Relaxed structures: Fm-3m LiI(100) on P4/nmm PrSF(001)

8 cells of LiI(100) on 9 of PrSF(001), with [010] along [100]; the film is strained by −0.2% and −0.2% in the plane and +0.3% along its normal. The learned potential PET-MAD placed the film on the substrate, for up to three pairs of terminations. DFT then relaxed up to 6 Å on each side of the interface, with the rest of the substrate held and the rest of the film rigid, and the same atoms of each slab alone.

The interface (54 F, 56 I, 56 Li, 54 Pr and 54 S atoms), relaxed in r2SCAN+rVV10:
274
Lattice="11.9158 0 0 0 11.9158 0 0 0 53.76" pbc="T T F"
S 1.99 0 6.692
S 5.962 0 6.692
S 9.934 0 6.692
S 1.99 3.972 6.692
S 5.962 3.972 6.692
S 9.934 3.972 6.692
S 1.99 7.944 6.692
S 5.962 7.944 6.692
S 9.934 7.944 6.692
Pr 0.005 1.98 7.622
Pr 3.977 1.98 7.622
Pr 7.949 1.98 7.622
Pr 0.005 5.952 7.622
Pr 3.977 5.952 7.622
Pr 7.949 5.952 7.622
Pr 0.005 9.924 7.622
Pr 3.977 9.924 7.622
Pr 7.949 9.924 7.622
F 1.989 1.982 9.265
F 5.961 1.982 9.265
F 9.933 1.982 9.265
F 0.006 3.967 9.267
F 3.978 3.967 9.267
F 7.95 3.967 9.267
F 1.989 5.954 9.265
F 5.961 5.954 9.265
F 9.933 5.954 9.265
F 0.006 7.939 9.267
F 3.978 7.939 9.267
F 7.95 7.939 9.267
F 1.989 9.926 9.265
F 5.961 9.926 9.265
F 9.933 9.926 9.265
F 0.006 11.911 9.267
F 3.978 11.911 9.267
F 7.95 11.911 9.267
Pr 1.987 3.97 10.892
Pr 5.959 3.97 10.892
Pr 9.931 3.97 10.892
Pr 1.987 7.942 10.892
Pr 5.959 7.942 10.892
Pr 9.931 7.942 10.892
Pr 1.987 11.914 10.892
Pr 5.959 11.914 10.892
Pr 9.931 11.914 10.892
S 0 1.986 11.761
S 3.972 1.986 11.761
S 7.944 1.986 11.761
S 0 5.958 11.761
S 3.972 5.958 11.761
S 7.944 5.958 11.761
S 0 9.93 11.761
S 3.972 9.93 11.761
S 7.944 9.93 11.761
S 1.986 0 13.834
S 5.958 0 13.834
S 9.93 0 13.834
S 1.986 3.972 13.834
S 5.958 3.972 13.834
S 9.93 3.972 13.834
S 1.986 7.944 13.834
S 5.958 7.944 13.834
S 9.93 7.944 13.834
Pr 0 1.986 14.68
Pr 3.972 1.986 14.68
Pr 7.944 1.986 14.68
Pr 0 5.958 14.68
Pr 3.972 5.958 14.68
Pr 7.944 5.958 14.68
Pr 0 9.93 14.68
Pr 3.972 9.93 14.68
Pr 7.944 9.93 14.68
F 0 0 16.262
F 3.972 0 16.262
F 7.944 0 16.262
F 1.986 1.986 16.262
F 5.958 1.986 16.262
F 9.93 1.986 16.262
F 0 3.972 16.262
F 3.972 3.972 16.262
F 7.944 3.972 16.262
F 1.986 5.958 16.262
F 5.958 5.958 16.262
F 9.93 5.958 16.262
F 0 7.944 16.262
F 3.972 7.944 16.262
F 7.944 7.944 16.262
F 1.986 9.93 16.262
F 5.958 9.93 16.262
F 9.93 9.93 16.262
Pr 1.986 0 17.843
Pr 5.958 0 17.843
Pr 9.93 0 17.843
Pr 1.986 3.972 17.843
Pr 5.958 3.972 17.843
Pr 9.93 3.972 17.843
Pr 1.986 7.944 17.843
Pr 5.958 7.944 17.843
Pr 9.93 7.944 17.843
S 0 1.986 18.689
S 3.972 1.986 18.689
S 7.944 1.986 18.689
S 0 5.958 18.689
S 3.972 5.958 18.689
S 7.944 5.958 18.689
S 0 9.93 18.689
S 3.972 9.93 18.689
S 7.944 9.93 18.689
S 1.986 0 20.763
S 5.958 0 20.763
S 9.93 0 20.763
S 1.986 3.972 20.763
S 5.958 3.972 20.763
S 9.93 3.972 20.763
S 1.986 7.944 20.763
S 5.958 7.944 20.763
S 9.93 7.944 20.763
Pr 0 1.984 21.62
Pr 3.97 1.986 21.606
Pr 7.945 1.986 21.605
Pr 0 5.956 21.596
Pr 3.975 5.96 21.62
Pr 7.941 5.96 21.62
Pr 0 9.932 21.614
Pr 3.973 9.928 21.614
Pr 7.943 9.928 21.614
F 3.974 0.006 23.189
F 7.942 0.006 23.19
F 1.992 1.988 23.179
F 5.958 1.986 23.196
F 9.924 1.988 23.179
F 0 3.999 23.206
F 3.971 3.966 23.182
F 7.945 3.966 23.182
F 1.957 5.958 23.211
F 5.958 5.958 23.177
F 9.959 5.958 23.211
F 0 7.914 23.217
F 3.969 7.944 23.182
F 7.947 7.944 23.182
F 1.983 9.925 23.18
F 5.958 9.931 23.19
F 9.933 9.925 23.179
F 0 11.913 23.173
Pr 5.958 0.001 24.744
Pr 1.984 -0.001 24.788
Pr 9.932 0 24.788
Pr 1.995 3.96 24.769
Pr 5.958 3.975 24.779
Pr 9.921 3.96 24.769
Pr 5.958 7.944 24.822
Pr 1.996 7.952 24.763
Pr 9.92 7.952 24.761
S 0 1.972 25.637
S 3.955 1.997 25.699
S 7.961 1.997 25.7
S 3.985 5.957 25.654
S 7.932 5.957 25.654
S 0 9.947 25.666
S 3.959 9.922 25.664
S 7.958 9.921 25.664
S 0 5.936 25.832
Li 11.913 5.75 28.467
I 5.952 8.552 28.792
I 2.926 11.646 28.984
I 8.979 11.647 28.988
I 5.953 2.729 29.052
I 11.91 2.734 29.244
I 2.913 5.644 29.196
I 8.989 5.645 29.199
I 11.909 8.614 29.176
Li 2.975 2.677 29.328
Li 8.927 2.678 29.327
Li 5.96 5.671 29.317
Li 2.995 8.632 29.334
Li 8.906 8.641 29.332
Li 5.944 11.595 29.326
Li 11.909 11.656 29.324
Li 5.953 2.724 32.063
Li 11.909 2.775 32.099
Li 2.887 5.643 32.081
Li 9.019 5.644 32.082
Li 11.909 8.568 32.078
I 3.017 8.674 32.142
I 8.887 8.674 32.143
Li 2.934 11.633 32.076
I 5.952 11.593 32.092
Li 8.97 11.633 32.072
I 3.006 2.652 32.178
I 8.899 2.652 32.179
I 5.95 5.685 32.15
Li 5.952 8.608 32.199
I 11.911 11.608 32.163
I 11.91 5.678 32.252
Li 2.973 2.683 35.141
I 5.952 2.683 35.141
Li 8.931 2.683 35.141
I 11.91 2.683 35.141
I 2.973 5.662 35.141
Li 5.952 5.662 35.141
I 8.931 5.662 35.141
Li 11.91 5.662 35.141
Li 2.973 8.641 35.141
I 5.952 8.641 35.141
Li 8.931 8.641 35.141
I 11.91 8.641 35.141
I 2.973 11.62 35.141
Li 5.952 11.62 35.141
I 8.931 11.62 35.141
Li 11.91 11.62 35.141
I 2.973 2.683 38.136
Li 5.952 2.683 38.136
I 8.931 2.683 38.136
Li 11.91 2.683 38.136
Li 2.973 5.662 38.136
I 5.952 5.662 38.136
Li 8.931 5.662 38.136
I 11.91 5.662 38.136
I 2.973 8.641 38.136
Li 5.952 8.641 38.136
I 8.931 8.641 38.136
Li 11.91 8.641 38.136
Li 2.973 11.62 38.136
I 5.952 11.62 38.136
Li 8.931 11.62 38.136
I 11.91 11.62 38.136
Li 2.973 2.683 41.131
I 5.952 2.683 41.131
Li 8.931 2.683 41.131
I 11.91 2.683 41.131
I 2.973 5.662 41.131
Li 5.952 5.662 41.131
I 8.931 5.662 41.131
Li 11.91 5.662 41.131
Li 2.973 8.641 41.131
I 5.952 8.641 41.131
Li 8.931 8.641 41.131
I 11.91 8.641 41.131
I 2.973 11.62 41.131
Li 5.952 11.62 41.131
I 8.931 11.62 41.131
Li 11.91 11.62 41.131
I 2.979 2.684 44.052
I 8.936 2.684 44.052
I -0.001 5.663 44.052
I 5.957 5.663 44.052
I 2.979 8.642 44.052
I 8.936 8.642 44.052
I -0.001 11.621 44.052
I 5.957 11.621 44.052
Li 0.009 2.693 44.184
Li 5.967 2.693 44.184
Li 2.988 5.672 44.184
Li 8.946 5.672 44.184
Li 0.009 8.651 44.184
Li 5.967 8.651 44.184
Li 2.988 11.63 44.184
Li 8.946 11.63 44.184
Li 2.974 2.688 46.849
Li 8.932 2.688 46.849
Li 5.953 5.667 46.849
Li 11.911 5.667 46.849
Li 2.974 8.646 46.849
Li 8.932 8.646 46.849
Li 5.953 11.625 46.849
Li 11.911 11.625 46.849
I 5.954 2.683 47.114
I 11.912 2.683 47.114
I 2.975 5.662 47.114
I 8.933 5.662 47.114
I 5.954 8.641 47.114
I 11.912 8.641 47.114
I 2.975 11.62 47.114
I 8.933 11.62 47.114

The strained slab of Fm-3m LiI(100) alone (56 I and 56 Li atoms), relaxed in r2SCAN+rVV10:
112
Lattice="11.9158 0 0 0 11.9158 0 0 0 32" pbc="T T F"
I 5.958 2.679 7.021
I 11.914 2.679 7.012
I 2.979 5.656 7.011
I 8.937 5.658 7.012
I 0.001 8.639 7.012
I 5.955 8.637 7.029
I 2.981 11.615 7.021
I 8.935 11.613 7.021
Li 2.977 2.661 7.294
Li 8.908 2.668 7.294
Li 0.002 5.684 7.288
Li 5.97 5.671 7.296
Li 2.982 8.62 7.296
Li 8.923 8.651 7.296
Li 5.939 11.604 7.307
Li 11.908 11.645 7.295
Li 5.959 2.689 9.939
Li 11.912 2.694 9.926
Li 2.974 5.657 9.929
Li 8.947 5.66 9.928
Li 11.912 8.64 9.93
Li 2.966 11.623 9.946
Li 8.94 11.619 9.947
Li 5.952 8.635 9.973
I 2.974 2.68 10.09
I 8.937 2.681 10.09
I -0.001 5.657 10.094
I 5.957 5.657 10.089
I 2.974 8.635 10.091
I 8.939 8.634 10.091
I 0 11.616 10.088
I 5.958 11.619 10.095
Li 2.975 2.678 13.015
I 5.954 2.678 13.015
Li 8.933 2.678 13.015
I 11.912 2.678 13.015
I 2.975 5.657 13.015
Li 5.954 5.657 13.015
I 8.933 5.657 13.015
Li 11.912 5.657 13.015
Li 2.975 8.636 13.015
I 5.954 8.636 13.015
Li 8.933 8.636 13.015
I 11.912 8.636 13.015
I 2.975 11.615 13.015
Li 5.954 11.615 13.015
I 8.933 11.615 13.015
Li 11.912 11.615 13.015
I 2.975 2.678 16.01
Li 5.954 2.678 16.01
I 8.933 2.678 16.01
Li 11.912 2.678 16.01
Li 2.975 5.657 16.01
I 5.954 5.657 16.01
Li 8.933 5.657 16.01
I 11.912 5.657 16.01
I 2.975 8.636 16.01
Li 5.954 8.636 16.01
I 8.933 8.636 16.01
Li 11.912 8.636 16.01
Li 2.975 11.615 16.01
I 5.954 11.615 16.01
Li 8.933 11.615 16.01
I 11.912 11.615 16.01
Li 2.975 2.678 19.005
I 5.954 2.678 19.005
Li 8.933 2.678 19.005
I 11.912 2.678 19.005
I 2.975 5.657 19.005
Li 5.954 5.657 19.005
I 8.933 5.657 19.005
Li 11.912 5.657 19.005
Li 2.975 8.636 19.005
I 5.954 8.636 19.005
Li 8.933 8.636 19.005
I 11.912 8.636 19.005
I 2.975 11.615 19.005
Li 5.954 11.615 19.005
I 8.933 11.615 19.005
Li 11.912 11.615 19.005
I 2.98 2.679 21.927
I 8.938 2.679 21.927
I 0.001 5.658 21.927
I 5.959 5.658 21.927
I 2.98 8.637 21.927
I 8.938 8.637 21.927
I 0.001 11.616 21.927
I 5.959 11.616 21.927
Li 0.011 2.688 22.058
Li 5.969 2.688 22.058
Li 2.99 5.667 22.058
Li 8.948 5.667 22.058
Li 0.011 8.646 22.058
Li 5.969 8.646 22.058
Li 2.99 11.625 22.058
Li 8.948 11.625 22.058
Li 2.976 2.683 24.723
Li 8.934 2.683 24.723
Li 5.955 5.662 24.723
Li 11.913 5.662 24.723
Li 2.976 8.641 24.723
Li 8.934 8.641 24.723
Li 5.955 11.62 24.723
Li 11.913 11.62 24.723
I 5.955 2.678 24.989
I 11.913 2.678 24.989
I 2.977 5.657 24.989
I 8.934 5.657 24.989
I 5.955 8.636 24.989
I 11.913 8.636 24.989
I 2.977 11.615 24.989
I 8.934 11.615 24.989
